Relaxed crystal structures

WO(P2O7) (C2/m), relaxed in r2SCAN+rVV10:
{"group": "C2/m", "cell": {"a": 15.391, "b": 5.148, "c": 6.901, "beta": 102.55}, "sites": [["W", "4i", 0.0996, 0, 0.2943], ["P", "4i", 0.3365, 0, 0.9531], ["P", "4i", 0.3406, 0, 0.3866], ["O", "4i", 0.0126, 0, 0.7554], ["O", "4i", 0.2424, 0, 0.3611], ["O", "4i", 0.2399, 0, 0.8814], ["O", "4i", 0.3733, 0, 0.1872], ["O", "8j", 0.112, 0.2648, 0.1088], ["O", "8j", 0.1141, 0.2621, 0.5012]]}

NbO(PO4) (P4/n), relaxed in r2SCAN+rVV10:
{"group": "P4/n", "origin": 2, "cell": {"a": 6.374, "c": 4.062}, "sites": [["Nb", "2c", 0.25, 0.25, 0.2167], ["P", "2b", 0.25, 0.75, 0.5], ["O", "2c", 0.25, 0.25, 0.7827], ["O", "8g", 0.2851, 0.5568, 0.2837]]}

In3PO4 (P63), relaxed in r2SCAN+rVV10:
{"group": "P6_3", "cell": {"a": 8.157, "c": 4.788}, "sites": [["In", "6c", 0.3439, 0.2564, 0.47], ["P", "2b", "1/3", "2/3", 0.4615], ["O", "2b", "1/3", "2/3", 0.7859], ["O", "6c", 0.1281, 0.5482, 0.3535]]}

SrInPO4 (Pnma), relaxed in r2SCAN+rVV10:
{"group": "Pnma", "cell": {"a": 7.662, "b": 5.385, "c": 9.844}, "sites": [["In", "4c", 0.6872, 0.25, 0.4324], ["Sr", "4c", 1.0005, 0.25, 0.739], ["P", "4c", 0.1841, 0.25, 0.4203], ["O", "4c", -0.0168, 0.25, 0.4104], ["O", "4c", 0.2425, 0.25, 0.5711], ["O", "8d", 0.2534, 0.0117, 0.3515]]}

ZnIn2P2O7 (P-421m), relaxed in r2SCAN:
{"group": "P-42_1m", "cell": {"a": 7.776, "c": 6.952}, "sites": [["In", "4e", 0.3494, 0.1506, 0.6284], ["Zn", "2a", 0, 0, 0], ["P", "4e", 0.1349, 0.3651, 0.9377], ["O", "2c", 0.5, 0, 0.1516], ["O", "4e", 0.1274, 0.3726, 0.1537], ["O", "8f", 0.0873, 0.1905, 0.849]]}

InTiO(PO4) (Pna21), relaxed in r2SCAN+rVV10:
{"group": "Pna2_1", "cell": {"a": 12.846, "b": 6.419, "c": 10.531}, "sites": [["In", "4a", 0.3849, 0.8336, 0.68], ["In", "4a", 0.0896, 0.7143, 0.9596], ["Ti", "4a", 0.3685, 0.4993, 0.0477], ["Ti", "4a", 0.2408, 0.2659, 0.8015], ["P", "4a", 0.4943, 0.3376, 0.7886], ["P", "4a", 0.1839, 0.5034, 0.5421], ["O", "4a", 0.4843, 0.4901, 0.9003], ["O", "4a", 0.5062, 0.4561, 0.6621], ["O", "4a", 0.3958, 0.2015, 0.78], ["O", "4a", 0.5899, 0.1958, 0.8098], ["O", "4a", 0.2288, 0.9623, 0.4189], ["O", "4a", 0.2211, 0.039, 0.674], ["O", "4a", 0.1175, 0.3113, 0.5116], ["O", "4a", 0.1141, 0.694, 0.5649], ["O", "4a", 0.2605, 0.5434, 0.4316], ["O", "4a", 0.2513, 0.4648, 0.661]]}
